Relaxed structures from a DFT study of W on Ga's site in GaAlAs2 (P-4m2)

They can include metastable forms and reference structures, such as a clean host or a free molecule. Learned potentials proposed many of the starting structures, and made any amorphous part.

A periodic cell (Al12As24Ga11W, charge +3), relaxed in r2SCAN:
48
Lattice="-4.0142 -8.0284 -5.6691 4.0142 -8.0284 5.6691 -8.0284 4.0142 5.6691" pbc="T T T"
W -4.027 -8.017 -5.641
Al -6.071 -6.048 -2.809
As -2.026 -12.022 -1.417
As -6.011 -8.036 -1.415
As -2.016 -8.022 -1.399
As -6.022 -4.022 -1.447
As -2.036 -4.011 -1.421
Ga -4.029 -12.024 0.001
Ga -4.024 -8.033 0.021
Ga -4.033 -4.044 0.014
Ga -7.949 -4.035 0.073
As 0.01 -14.032 1.369
As -4.017 -10.049 1.429
As -0.006 -10.011 1.444
As -8.022 -6.056 1.421
As -4.012 -6.033 1.418
As 0.002 -6.031 1.434
As -8.013 -1.998 1.408
As -4.027 -2.025 1.406
As -0.008 -1.988 1.363
Al -6.037 -9.979 2.791
Al -2.02 -10.039 2.835
Al -6.005 -6.015 2.825
Al -2.013 -6.008 2.825
Al -6.019 -2.036 2.837
Al -9.983 -5.993 2.861
Al -9.975 -2.025 2.857
Al -2.077 -2.003 2.868
As -5.988 -8.024 4.236
As -1.998 -8.022 4.214
As -6.021 -4.028 4.246
As -1.994 -4.016 4.233
As -6 -0.017 4.234
As -6.094 -12.057 4.299
As 2.039 -8.017 4.304
Ga -8.007 -7.921 5.588
Ga -4.006 -4.007 5.638
Ga -8.016 -0.094 5.583
Ga -3.99 -8.027 5.66
Ga -0.099 -8.029 5.741
Ga -8.009 -4.007 5.657
Ga -4.006 -0.014 5.661
As -4.009 -6.009 7.057
As -0.009 -5.996 7.089
As -4.015 -2.023 7.068
Al -5.991 -6.069 8.46
Al -2.029 -6.089 8.461
Al -5.996 -1.931 8.468

A periodic cell (Al12As24Ga11W, charge +1, atomic moments summing to 1.7 μB), relaxed in r2SCAN:
48
Lattice="-4.0142 -8.0284 -5.6691 4.0142 -8.0284 5.6691 -8.0284 4.0142 5.6691" pbc="T T T"
W -4.016 -8.027 -5.645
Al -6.054 -6.024 -2.812
As -2.019 -12.038 -1.426
As -6.019 -8.031 -1.42
As -2.006 -8.027 -1.42
As -6.021 -4.011 -1.426
As -2.02 -4.014 -1.432
Ga -4.021 -12.033 0
Ga -4.012 -8.028 0.002
Ga -8.001 -4.02 0.027
Ga -4.018 -4.024 0.003
As -0.005 -14.016 1.423
As -4.007 -10.036 1.418
As -0.001 -10.025 1.425
As -8.018 -6.032 1.419
As -4.007 -6.026 1.416
As 0.001 -6.033 1.423
As -8.02 -2.002 1.415
As -4.019 -2.013 1.413
As -0.003 -2.042 1.419
Al -6.022 -10.008 2.81
Al -2.009 -10.037 2.835
Al -10.006 -6.014 2.843
Al -6.009 -6.017 2.828
Al -2.006 -6.017 2.832
Al -10.006 -2.012 2.841
Al -6.018 -2.02 2.83
Al -2.038 -2.009 2.852
As -6.026 -12.043 4.247
As -6.01 -8.023 4.233
As -2.007 -8.028 4.232
As -6.018 -4.019 4.24
As -2.005 -4.019 4.243
As -6.014 -0.012 4.231
As 2.001 -8.026 4.255
Ga -8.024 -7.982 5.625
Ga -8.027 -0.05 5.623
Ga -4.008 -8.029 5.661
Ga -0.041 -8.026 5.7
Ga -8.019 -4.013 5.658
Ga -4.013 -4.012 5.659
Ga -4.014 -0.002 5.662
As -4.016 -6.021 7.071
As -0.009 -6.008 7.091
As -4.012 -2.009 7.076
Al -2.022 -6.051 8.485
Al -6.01 -6.046 8.48
Al -6.008 -1.975 8.481

A periodic cell (Al12As24Ga11W, charge -1), relaxed in r2SCAN:
48
Lattice="-4.0142 -8.0284 -5.6691 4.0142 -8.0284 5.6691 -8.0284 4.0142 5.6691" pbc="T T T"
Al -6.017 -6.026 -2.829
As -2.002 -12.065 -1.436
As -6.026 -8.034 -1.421
As -1.993 -8.034 -1.439
As -6.015 -4.018 -1.425
As -1.999 -4.023 -1.438
Ga 0.002 -12.067 0.008
Ga -3.998 -8.032 -0.018
Ga -0.003 -8.041 0.001
Ga -8.031 -4.024 -0.018
Ga -4.002 -4.016 -0.007
Ga -0.003 -4.014 0.015
W -0.005 -0.008 -0.002
As 0.004 -14.088 1.421
As -4 -10.042 1.393
As 0 -10.048 1.404
As -8.028 -6.035 1.41
As -4.009 -6.029 1.414
As -0.002 -6.037 1.406
As -8.025 -2.019 1.412
As -4.014 -2.014 1.42
As 0 -1.987 1.425
Al -6.002 -10.049 2.814
Al -2.001 -10.047 2.825
Al -10.031 -6.045 2.834
Al -6.025 -6.036 2.824
Al -2 -6.039 2.831
Al -10.028 -2.005 2.828
Al -6.023 -2.017 2.828
Al -2.004 -2.024 2.844
As -6.04 -12.06 4.229
As 2.02 -8.055 4.233
As -6.033 -8.042 4.22
As -2.017 -8.047 4.241
As -6.024 -4.028 4.235
As -2.015 -4.036 4.247
As -6.031 -0.015 4.232
Ga -4.029 -8.047 5.653
Ga 0.004 -8.043 5.654
Ga -4.018 -4.032 5.672
Ga 0.008 -4.034 5.655
Ga -4.024 -0.013 5.658
As -4.017 -6.047 7.077
As 0.008 -6.039 7.077
As -4.017 -2.016 7.081
Al -6.028 -6.049 8.484
Al -1.994 -6.041 8.487
Al -6.03 -2.021 8.488

A periodic cell (Al12As24Ga11W, charge -1, atomic moments summing to 1.5 μB), relaxed in r2SCAN:
48
Lattice="-4.0142 -8.0284 -5.6691 4.0142 -8.0284 5.6691 -8.0284 4.0142 5.6691" pbc="T T T"
Al -2 -10.043 -2.792
Al -6.017 -6.018 -2.803
Al -1.994 -6.009 -2.798
As -1.989 -12.072 -1.426
As -6.027 -8.022 -1.402
As -1.994 -8.023 -1.41
As -6.016 -3.998 -1.413
As -1.993 -3.986 -1.428
Ga 0.009 -12.094 0.035
Ga -4.002 -8.021 0.006
Ga 0.003 -8.027 0.013
Ga -8.053 -4.005 -0.018
Ga -3.998 -3.996 0.002
Ga 0.002 -3.968 0.036
As -4.003 -10.037 1.406
As 0.001 -10.044 1.395
As -8.045 -6.016 1.422
As -4.016 -6.012 1.421
As -0.007 -6.016 1.397
As -8.039 -2.005 1.422
As -4.008 -1.997 1.429
As 0.011 -14.108 1.479
As 0.005 -1.957 1.481
Al -6.022 -10.034 2.795
Al -1.995 -10.036 2.828
Al -6.035 -6.027 2.828
Al -2.001 -6.029 2.828
Al -6.027 -1.997 2.828
Al -2.009 -2.002 2.867
As -6.047 -12.044 4.192
As -6.035 -8.041 4.221
As -2.008 -8.035 4.237
As 2.022 -8.036 4.186
As -6.034 -4.013 4.23
As -2.006 -4.029 4.245
As -6.037 0.01 4.23
Ga -4.025 -8.043 5.645
Ga 0.023 -8.033 5.648
W 4.005 -8.033 5.663
Ga -4.021 -4.023 5.652
Ga 0.014 -4.027 5.664
Ga -4.033 0.01 5.663
As -4.019 -6.033 7.059
As 0.018 -6.032 7.087
As -4.023 -2.009 7.061
Al -6.022 -6.031 8.466
Al -2.005 -6.029 8.466
Al -6.027 -2.005 8.471

A periodic cell (Al12As24Ga11W, charge -3), relaxed in r2SCAN:
48
Lattice="-4.0142 -8.0284 -5.6691 4.0142 -8.0284 5.6691 -8.0284 4.0142 5.6691" pbc="T T T"
Al -2.014 -10.056 -2.84
Al -5.931 -6.018 -2.842
Al -2.025 -6.006 -2.848
As -1.994 -12.079 -1.44
As -6.008 -8.022 -1.421
As -1.969 -8.029 -1.45
As -5.984 -4.024 -1.418
As -1.975 -4.009 -1.428
Ga -8.079 -4.011 -0.073
Ga -0.007 -12.164 0.041
Ga -3.975 -12.079 0.023
Ga -8.014 -8.02 -0.012
Ga -3.974 -8.042 -0.01
Ga 0.001 -8.042 0.029
Ga -3.984 -4.003 0.004
Ga 0.007 -3.905 0.068
As 0.027 -14.229 1.362
As -3.98 -10.052 1.42
As 0.008 -10.099 1.352
As -8.017 -6.018 1.415
As -3.984 -6.027 1.429
As 0.007 -5.991 1.365
As -8.025 -2.022 1.423
As 0.029 -1.837 1.396
As -3.997 -2.038 1.477
Al -1.949 -10.059 2.833
Al -6.015 -6.05 2.829
Al -1.957 -6.045 2.846
Al -6.026 -2.005 2.849
Al -5.996 -10.105 2.853
Al -1.928 -2.023 2.851
As 1.762 -8.059 4.011
As -6.041 -8.062 4.223
As -6.023 -4.032 4.243
As -6.189 -12.055 4.324
As -1.994 -8.058 4.269
As -1.98 -4.041 4.265
As -6.026 -0.001 4.25
W 3.7 -8.045 5.475
Ga -4.026 -8.057 5.647
Ga 0.03 -8.039 5.749
Ga -4.002 -4.034 5.67
As -3.996 -6.056 7.072
As 0.013 -6.023 7.15
As -3.988 -2.004 7.063
Al -6.016 -6.096 8.444
Al -6.008 -1.985 8.452
Al -2.005 -5.988 8.55

A periodic cell (Al12As24Ga11W, charge -3, atomic moments summing to 1.1 μB), relaxed in r2SCAN:
48
Lattice="-4.0142 -8.0284 -5.6691 4.0142 -8.0284 5.6691 -8.0284 4.0142 5.6691" pbc="T T T"
Al -2.008 -10.071 -2.823
Al -5.985 -6.011 -2.847
Al -2.012 -6.003 -2.828
As -2.001 -12.092 -1.435
As -6.026 -8.018 -1.426
As -1.982 -8.032 -1.445
As -5.984 -3.997 -1.432
As -1.962 -3.999 -1.43
Ga -3.991 -8.03 -0.021
Ga -0.008 -8.04 0.014
Ga -8.019 -4.018 -0.033
Ga -3.975 -3.995 -0.012
Ga -0.019 -12.14 0.056
Ga 0.018 -3.946 0.074
As 0.023 -14.175 1.432
As -4.008 -10.05 1.376
As -0.004 -10.065 1.381
As -8.031 -6.028 1.415
As -4.013 -6.02 1.407
As -0.009 -6.024 1.393
As -8.034 -2.022 1.42
As -4.009 -2.006 1.43
As 0.031 -1.903 1.442
Al -5.996 -10.08 2.822
Al -2.002 -10.039 2.812
Al 1.988 -10.048 2.816
Al -6.027 -6.054 2.827
Al 1.988 -6.062 2.822
Al -2.007 -6.041 2.826
Al -6.023 -2.002 2.83
Al -1.97 -2.002 2.83
As -6.025 -12.06 4.243
As -6.06 -8.059 4.225
As 1.962 -8.06 4.214
As -2.063 -8.044 4.23
As -6.03 -4.029 4.229
As -2.015 -4.033 4.234
As -6.029 -0.005 4.242
Ga -0.014 -8.055 5.639
Ga -4.056 -8.047 5.656
Ga 0.012 -4.063 5.659
Ga -4.012 -4.043 5.664
Ga -4.014 -0.014 5.664
As 0.014 -6.058 7.081
As -4.02 -6.045 7.089
As -4.02 -2.026 7.081
Al -1.982 -6.017 8.501
W -4.052 -4.029 11.267

A periodic cell (Al12As24Ga11W, charge -2, atomic moments summing to 0.5 μB), relaxed in r2SCAN:
48
Lattice="-4.0142 -8.0284 -5.6691 4.0142 -8.0284 5.6691 -8.0284 4.0142 5.6691" pbc="T T T"
Al -2.009 -10.063 -2.809
Al -6.001 -6.024 -2.816
Al -2.005 -6.008 -2.817
As -1.994 -12.091 -1.44
As -6.028 -8.028 -1.411
As -1.988 -8.03 -1.431
As -6.019 -4.007 -1.418
As -1.994 -3.997 -1.433
Ga 0.004 -12.111 0.025
Ga -3.993 -8.033 -0.009
Ga -0.004 -8.041 0.008
Ga -8.07 -4.017 -0.037
Ga -3.998 -3.998 -0.002
Ga -0.002 -3.969 0.04
W -0.013 -0.014 0.006
As -4 -10.051 1.388
As 0.002 -10.061 1.383
As -8.042 -6.027 1.416
As -4.013 -6.021 1.412
As -0.005 -6.026 1.387
As -8.038 -2.021 1.417
As -4.006 -2.003 1.428
As 0.015 -14.121 1.454
As 0.007 -1.956 1.464
Al -6.008 -10.068 2.801
Al -1.993 -10.048 2.819
Al -6.033 -6.042 2.822
Al -1.997 -6.043 2.825
Al -6.027 -2.005 2.824
Al -1.992 -2.017 2.86
As -6.075 -12.059 4.211
As -6.037 -8.056 4.211
As 2.04 -8.054 4.206
As -2.007 -8.049 4.235
As -6.032 -4.026 4.226
As -2.009 -4.045 4.246
As -6.039 -0.001 4.228
Ga -4.027 -8.054 5.644
Ga 0.04 -8.044 5.639
Ga 0.017 -4.054 5.66
Ga -4.022 -4.043 5.657
Ga -4.03 -0.007 5.66
As 0.021 -6.052 7.085
As -4.02 -6.05 7.065
As -4.022 -2.023 7.062
Al -6.031 -6.032 8.472
Al -1.995 -6.025 8.475
Al -6.031 -2.04 8.473

A periodic cell (Al12As24Ga11W, charge -2, atomic moments summing to 2.1 μB), relaxed in r2SCAN:
48
Lattice="-4.0142 -8.0284 -5.6691 4.0142 -8.0284 5.6691 -8.0284 4.0142 5.6691" pbc="T T T"
Al -2.006 -10.062 -2.812
Al -5.994 -6.023 -2.836
Al -2.007 -6.017 -2.816
As -1.997 -12.086 -1.43
As -6.024 -8.029 -1.419
As -1.983 -8.036 -1.429
As -5.974 -4.005 -1.429
As -1.959 -3.997 -1.432
Ga -3.995 -8.032 -0.014
Ga -0.006 -8.045 0.019
Ga -7.999 -4.02 -0.023
Ga -3.969 -4.003 -0.013
Ga -0.013 -12.146 0.059
Ga 0.022 -3.951 0.065
As -0.006 -10.067 1.387
As -4.007 -10.048 1.389
As -8.034 -6.03 1.419
As -4.017 -6.022 1.41
As -0.013 -6.026 1.389
As -8.034 -2.021 1.423
As -4.007 -2.011 1.426
As 0.015 -14.185 1.453
As 0.025 -1.91 1.455
Al -6.008 -10.06 2.812
Al -2 -10.041 2.821
Al 1.99 -10.048 2.81
Al -6.031 -6.047 2.831
Al -2.009 -6.04 2.824
Al 1.983 -6.043 2.813
Al -6.023 -2.005 2.83
Al -1.981 -2.004 2.834
As -5.966 -12.057 4.208
As -6.055 -8.057 4.228
As -2.06 -8.041 4.234
As 1.925 -8.048 4.188
As -6.035 -4.026 4.232
As -2.016 -4.033 4.233
As -6.025 -0.002 4.236
Ga -0.027 -8.05 5.645
Ga -4.053 -8.05 5.655
Ga -4.019 -4.038 5.659
Ga 0.007 -4.05 5.656
Ga -4.019 -0.009 5.663
As 0.016 -6.051 7.081
As -4.02 -6.042 7.082
As -4.022 -2.025 7.078
Al -1.99 -6.029 8.485
W -4.038 -4.034 11.231

A periodic cell (Al12As24Ga11W, atomic moments summing to 0.9 μB), relaxed in r2SCAN:
48
Lattice="-4.0142 -8.0284 -5.6691 4.0142 -8.0284 5.6691 -8.0284 4.0142 5.6691" pbc="T T T"
Al -6.024 -6.024 -2.827
As -2.003 -12.044 -1.437
As -6.016 -8.028 -1.422
As -1.994 -8.026 -1.429
As -5.999 -4.011 -1.435
As -1.997 -4.013 -1.448
Ga -4.001 -8.027 -0.009
Ga -8.002 -4.02 -0.011
Ga -3.995 -4.012 -0.01
As 0.005 -14.062 1.411
As -3.999 -10.035 1.406
As 0.004 -10.027 1.409
As -8.018 -6.025 1.411
As -4.004 -6.02 1.409
As 0.001 -6.032 1.408
As -8.018 -2.011 1.407
As -4.01 -2.008 1.413
As 0.005 -2.003 1.409
Al -6.012 -10.018 2.807
Al -1.997 -10.034 2.828
Al -10.014 -6.018 2.835
Al -6.012 -6.02 2.821
Al -2 -6.024 2.825
Al -10.011 -2.01 2.83
Al -6.015 -2.012 2.822
Al -2.013 -2.004 2.839
As -6.019 -12.044 4.231
As -6.018 -8.026 4.222
As -2.014 -8.03 4.234
As 2.004 -8.031 4.235
As -6.017 -4.016 4.231
As -2 -4.018 4.232
As -6.012 -0.008 4.223
Ga -8.018 -8.018 5.657
Ga -4.017 -8.035 5.654
Ga -0.019 -8.028 5.672
Ga -8.018 -4.014 5.662
Ga -4.008 -4.012 5.654
Ga 0.007 -4.012 5.657
Ga -8.018 -0.018 5.652
Ga -4.014 0.001 5.657
As -4.012 -6.023 7.065
As 0.007 -6.016 7.082
As -4.011 -2.007 7.073
Al -6.014 -6.04 8.474
Al -2.004 -6.042 8.477
Al -6.018 -1.988 8.478
W -4.012 -4.017 11.328

A periodic cell (Al12As24Ga11W, atomic moments summing to 2.3 μB), relaxed in r2SCAN:
48
Lattice="-4.0142 -8.0284 -5.6691 4.0142 -8.0284 5.6691 -8.0284 4.0142 5.6691" pbc="T T T"
W -4.008 -8.029 -5.633
Al -1.988 -10.042 -2.792
Al -6.041 -6.014 -2.793
Al -1.985 -6.006 -2.796
As -1.995 -12.067 -1.423
As -6.025 -8.025 -1.407
As -1.998 -8.023 -1.411
As -6.043 -3.997 -1.407
As -2.018 -3.986 -1.417
Ga -4.007 -8.022 0.003
Ga -8.058 -4.01 0.012
Ga -4.023 -4.004 0.009
As -4 -10.037 1.402
As 0.002 -10.044 1.404
As -8.042 -6.024 1.423
As -4.013 -6.017 1.419
As -0.003 -6.01 1.403
As -8.038 -1.999 1.422
As -4.011 -2 1.424
As 0.001 -14.038 1.497
As -0.003 -2.018 1.498
Al -6.019 -10.026 2.782
Al -2.002 -10.042 2.827
Al -6.025 -6.022 2.824
Al -2.002 -6.022 2.828
Al -6.025 -2.003 2.826
Al -2.031 -2.012 2.877
As -6.039 -12.044 4.18
As -6.019 -8.041 4.218
As -1.992 -8.035 4.227
As 2.033 -8.031 4.193
As -6.026 -4.015 4.231
As -6.03 0.009 4.227
As -2.009 -4.033 4.253
Ga -4.01 -8.042 5.641
Ga -8.014 -8.047 5.662
Ga 0.021 -8.034 5.659
Ga -8.019 -4.01 5.668
Ga -4.021 -4.025 5.656
Ga 0.009 -4.023 5.664
Ga -8.032 0.021 5.658
Ga -4.028 0.007 5.661
As -4.017 -6.038 7.056
As 0.016 -6.03 7.081
As -4.019 -2.009 7.058
Al -6.014 -6.035 8.463
Al -2.008 -6.038 8.455
Al -6.016 -1.995 8.465

A periodic cell (Al12As24Ga11W, charge +2, atomic moments summing to 0.9 μB), relaxed in r2SCAN:
48
Lattice="-4.0142 -8.0284 -5.6691 4.0142 -8.0284 5.6691 -8.0284 4.0142 5.6691" pbc="T T T"
W -4.027 -8.021 -5.647
Al -6.055 -6.038 -2.807
As -2.029 -12.032 -1.428
As -6.011 -8.036 -1.415
As -2.017 -8.027 -1.405
As -6.012 -4.019 -1.434
As -2.023 -4.011 -1.441
Ga -4.025 -12.027 0.003
Ga -4.021 -8.032 0.021
Ga -4.016 -4.034 0
Ga -7.963 -4.029 0.057
As 0.002 -14.013 1.366
As -4.012 -10.046 1.435
As -0.004 -10.016 1.433
As -8.02 -6.047 1.423
As -4.008 -6.025 1.417
As 0 -6.036 1.425
As -8.016 -1.998 1.415
As -4.019 -2.023 1.411
As -0.001 -2.027 1.361
Al -6.037 -10.003 2.805
Al -2.01 -10.038 2.843
Al -6.006 -6.014 2.825
Al -2.009 -6.018 2.829
Al -9.995 -2.026 2.846
Al -6.015 -2.027 2.834
Al -9.999 -5.999 2.851
Al -2.052 -2.002 2.857
As -6.002 -8.025 4.229
As -2.011 -8.026 4.232
As -6.022 -4.022 4.242
As -1.994 -4.016 4.231
As -6.004 -0.012 4.23
As -6.036 -12.052 4.315
As 1.993 -8.023 4.305
Ga -8.019 -7.942 5.596
Ga -4.009 -4.005 5.639
Ga -8.022 -0.074 5.598
Ga -4.006 -8.027 5.66
Ga -0.079 -8.024 5.73
Ga -8.017 -4.012 5.658
Ga -4.01 -0.009 5.663
As -4.011 -6.008 7.057
As -0.01 -5.995 7.101
As -4.014 -2.019 7.071
Al -2.032 -6.062 8.475
Al -5.997 -6.05 8.465
Al -6.003 -1.961 8.473

A periodic cell (Al24As48Ga23W, atomic moments summing to 0.8 μB), relaxed in r2SCAN:
96
Lattice="8.0284 0 -11.3381 4.0142 12.0426 -5.6691 8.0284 4.0142 11.3381" pbc="T T T"
As 10.034 8.032 -12.762
As 10.04 12.041 -12.756
As 14.048 12.039 -12.757
Ga 12.044 8.033 -11.343
Ga 8.028 12.04 -11.34
Ga 12.044 12.043 -11.333
As 8.033 1.992 -9.934
As 8.032 6.037 -9.919
As 12.046 6.025 -9.923
As 8.028 10.043 -9.912
As 12.045 10.037 -9.913
As 16.061 14.053 -9.911
Al 10.048 2.001 -8.5
Al 6.027 6.021 -8.506
Al 10.039 6.019 -8.511
Al 10.038 10.033 -8.503
Al 14.055 10.032 -8.505
Al 14.051 14.048 -8.499
As 6.021 4.008 -7.097
As 10.035 4.015 -7.093
As 6.016 8.026 -7.091
As 10.033 8.024 -7.092
As 14.048 8.027 -7.09
As 6.012 12.042 -7.075
As 10.057 12.044 -7.097
As 14.059 12.039 -7.09
Ga 4.013 4.005 -5.67
Ga 8.027 4.011 -5.672
Ga 12.042 4.015 -5.668
Ga 4.012 8.002 -5.662
Ga 8.025 8.031 -5.674
Ga 12.04 8.028 -5.671
Ga 8.053 12.035 -5.674
Ga 12.054 12.047 -5.671
Ga 16.063 12.04 -5.67
As 8.033 6.025 -4.254
As 4.016 10.046 -4.264
As 4.012 2.003 -4.244
As 8.031 2.011 -4.244
As 4.01 6 -4.239
As 12.042 6.025 -4.244
As 8.034 10.033 -4.244
As 12.045 10.04 -4.25
As 16.057 10.037 -4.247
As 16.054 14.05 -4.248
As 12.045 14.054 -4.246
Al 6.023 2.007 -2.834
Al 6.025 6.013 -2.841
Al 10.032 6.021 -2.833
Al 14.053 6.03 -2.839
Al 6.033 10.032 -2.83
Al 10.039 10.028 -2.836
Al 14.051 10.034 -2.836
Al 18.061 10.034 -2.834
Al 10.036 14.046 -2.837
Al 14.052 14.043 -2.834
Al 18.055 14.053 -2.832
As 2.006 4.019 -1.423
As 6.013 4.013 -1.419
As 10.016 4.016 -1.423
As 14.058 4.016 -1.407
As 6.024 8.021 -1.426
As 10.04 8.026 -1.417
As 14.048 8.032 -1.424
As 10.034 12.038 -1.424
As 14.044 12.039 -1.42
Ga 4.009 4.01 0
Ga 8.016 4.016 0.001
Ga 12.022 4.013 -0.003
Ga 8.03 8.024 -0.001
Ga 12.045 8.028 0.004
Ga 16.057 8.048 -0.004
Ga 8.029 12.045 0
Ga 12.039 12.043 0
Ga 16.053 12.053 -0.002
As 4.018 2.005 1.42
As 8.031 6.022 1.426
As 12.039 6.022 1.422
As 8.033 10.037 1.418
As 12.046 10.039 1.423
As 12.044 14.057 1.418
Al 6.021 6.019 2.833
Al 10.039 6.023 2.838
Al 14.042 6.013 2.836
Al 10.038 10.032 2.834
Al 10.042 14.038 2.832
Al 14.047 14.04 2.831
As 6.019 4.012 4.246
As 10.037 4.012 4.244
As 10.039 12.037 4.245
As 10.033 8.029 4.251
Ga 8.028 4.017 5.661
Ga 8.025 8.029 5.67
As 8.029 6.021 7.088
Al 10.031 6.032 8.501
W 8.028 4.011 11.325

A periodic cell (Al24As48Ga23W, charge +1, atomic moments summing to 1.7 μB), relaxed in r2SCAN:
96
Lattice="8.0284 0 -11.3381 4.0142 12.0426 -5.6691 8.0284 4.0142 11.3381" pbc="T T T"
As 10.034 8.03 -12.76
As 10.032 12.041 -12.747
As 14.054 12.044 -12.747
Ga 12.04 8.035 -11.338
Ga 12.043 12.042 -11.329
As 8.029 2.016 -9.92
As 8.029 6.024 -9.915
As 12.045 6.026 -9.922
As 8.028 10.035 -9.915
As 12.039 10.036 -9.914
As 16.054 14.053 -9.915
Al 10.066 2.004 -8.483
Al 10.042 6.019 -8.51
Al 10.035 10.028 -8.502
Al 14.049 10.035 -8.507
Al 14.049 14.046 -8.5
As 6.023 4.015 -7.092
As 10.031 4.018 -7.089
As 6.033 8.018 -7.096
As 10.038 8.021 -7.093
As 14.046 8.031 -7.095
As 6.029 12.042 -7.085
As 10.039 12.043 -7.102
As 14.042 12.04 -7.093
Ga 8.026 4.005 -5.667
Ga 12.046 4.01 -5.675
Ga 8.038 8.021 -5.671
Ga 12.045 8.026 -5.672
Ga 12.041 12.045 -5.667
Ga 16.044 12.035 -5.673
Ga 8.07 12.039 -5.639
As 8.034 6.016 -4.253
As 12.038 6.015 -4.252
As 4.017 10.03 -4.255
As 12.042 10.034 -4.254
As 16.054 10.035 -4.25
As 4.015 2.007 -4.249
As 8.029 2.005 -4.243
As 4.016 6.016 -4.247
As 8.034 10.025 -4.246
As 16.049 14.04 -4.247
As 12.041 14.051 -4.249
Al 14.053 6.051 -2.857
Al 6.021 2.014 -2.834
Al 6.029 6.022 -2.842
Al 10.037 6.026 -2.834
Al 6.051 10.039 -2.813
Al 10.043 10.035 -2.835
Al 14.046 10.042 -2.843
Al 18.059 10.044 -2.843
Al 10.041 14.05 -2.832
Al 14.041 14.049 -2.834
Al 18.035 14.056 -2.819
As 2.018 4.023 -1.426
As 6.024 4.021 -1.425
As 10.03 4.016 -1.428
As 14.042 4.016 -1.418
As 6.017 8.023 -1.422
As 10.031 8.031 -1.424
As 14.037 8.037 -1.426
As 10.034 12.041 -1.425
As 14.045 12.042 -1.425
Ga 4.025 4.021 0
Ga 8.025 4.016 0.003
Ga 12.001 4.014 0.029
W 16.055 4.018 -0.001
Ga 8.027 8.027 -0.001
Ga 12.031 8.036 -0.002
Ga 16.055 8.067 -0.037
Ga 8.04 12.04 0.007
Ga 12.038 12.036 -0.008
Ga 16.047 12.045 -0.006
As 4.02 2.014 1.421
As 8.024 6.022 1.419
As 12.034 6.03 1.422
As 8.026 10.032 1.419
As 12.038 10.037 1.419
As 12.041 14.05 1.408
Al 6.02 6.026 2.832
Al 10.025 6.025 2.834
Al 10.031 10.03 2.828
Al 14.045 10.028 2.824
Al 10.04 14.022 2.815
Al 14.041 14.02 2.815
Al 14.018 6.014 2.852
As 6.02 4.017 4.24
As 10.031 4.016 4.241
As 10.03 8.03 4.245
As 10.025 12.035 4.245
Ga 12.044 12.004 5.634
Ga 8.025 4.017 5.656
Ga 12.027 4.012 5.67
Ga 8.021 8.036 5.661
Ga 12.034 8.027 5.659
As 8.028 6.024 7.078
Al 10.03 6.051 8.483

A periodic cell (Al24As48Ga23W, charge -1), relaxed in r2SCAN:
96
Lattice="8.0284 0 -11.3381 4.0142 12.0426 -5.6691 8.0284 4.0142 11.3381" pbc="T T T"
Al 10.039 10.027 -14.172
As 10.034 8.025 -12.754
As 10.034 12.043 -12.766
As 14.049 12.041 -12.766
Ga 8.031 4.015 -11.316
Ga 8.031 8.033 -11.334
Ga 12.045 8.025 -11.339
Ga 8.038 12.041 -11.337
Ga 12.04 12.042 -11.347
As 8.032 1.985 -9.922
As 8.027 6.035 -9.912
As 12.044 6.018 -9.913
As 8.032 10.037 -9.919
As 12.049 10.036 -9.918
As 16.057 14.044 -9.921
Al 6.029 2.018 -8.502
Al 10.034 2.018 -8.501
Al 6.026 6.029 -8.498
Al 10.034 6.026 -8.503
Al 6.03 10.04 -8.501
Al 10.04 10.042 -8.509
Al 14.057 10.038 -8.504
As 6.02 4.023 -7.087
As 10.043 4.022 -7.083
As 6.024 8.03 -7.09
As 10.034 8.036 -7.095
As 14.052 8.031 -7.089
As 5.999 12.044 -7.083
As 10.053 12.043 -7.091
As 14.066 12.046 -7.089
Ga 4.021 4.016 -5.664
Ga 8.029 4.015 -5.669
Ga 12.043 4.02 -5.66
Ga 8.025 8.034 -5.671
Ga 12.037 8.031 -5.673
Ga 8.027 12.039 -5.686
Ga 12.056 12.045 -5.673
Ga 16.075 12.045 -5.663
Ga 4.024 8.034 -5.646
As 4.02 2.01 -4.253
As 8.032 2.005 -4.25
As 4.016 10.061 -4.25
As 4.016 6.013 -4.242
As 8.028 6.024 -4.247
As 12.043 6.032 -4.247
As 8.035 10.035 -4.245
As 12.049 10.039 -4.248
As 16.061 10.035 -4.241
As 12.047 14.048 -4.243
As 16.058 14.054 -4.247
Al 2.019 2.005 -2.834
Al 6.024 2.005 -2.836
Al 10.038 2.01 -2.836
Al 2.014 6.016 -2.827
Al 6.021 6.018 -2.832
Al 10.034 6.023 -2.833
Al 14.045 6.024 -2.83
Al 6.022 10.024 -2.835
Al 10.037 10.032 -2.838
Al 14.052 10.034 -2.828
Al 14.059 14.05 -2.835
As 2.004 4.014 -1.419
As 6.012 4.01 -1.42
As 10.016 4.016 -1.422
As 14.075 4.016 -1.414
As 6.03 8.022 -1.415
As 10.041 8.028 -1.416
As 14.054 8.034 -1.417
As 10.035 12.041 -1.424
As 14.051 12.045 -1.42
W 0.003 0.001 0.002
Ga 4.004 4.005 0.004
Ga 8.016 4.012 0.001
Ga 12.043 4.016 -0.023
Ga 8.033 8.022 0.008
Ga 12.051 8.023 0.008
Ga 8.02 12.043 -0.01
Ga 12.042 12.043 0.002
As 4.017 2.002 1.427
As 8.032 6.016 1.431
As 12.045 6.016 1.426
As 8.036 10.036 1.423
As 12.045 10.036 1.426
As 12.045 14.045 1.424
Al 6.02 2.01 2.834
Al 6.022 6.02 2.84
Al 10.046 6.02 2.837
Al 10.04 10.04 2.843
Al 10.031 14.052 2.837
As 6.026 4.015 4.255
As 10.042 4.014 4.251
As 10.039 8.028 4.25
As 10.047 12.042 4.251
Ga 8.035 4.014 5.679
Ga 8.033 8.026 5.675
As 8.031 6.025 7.095
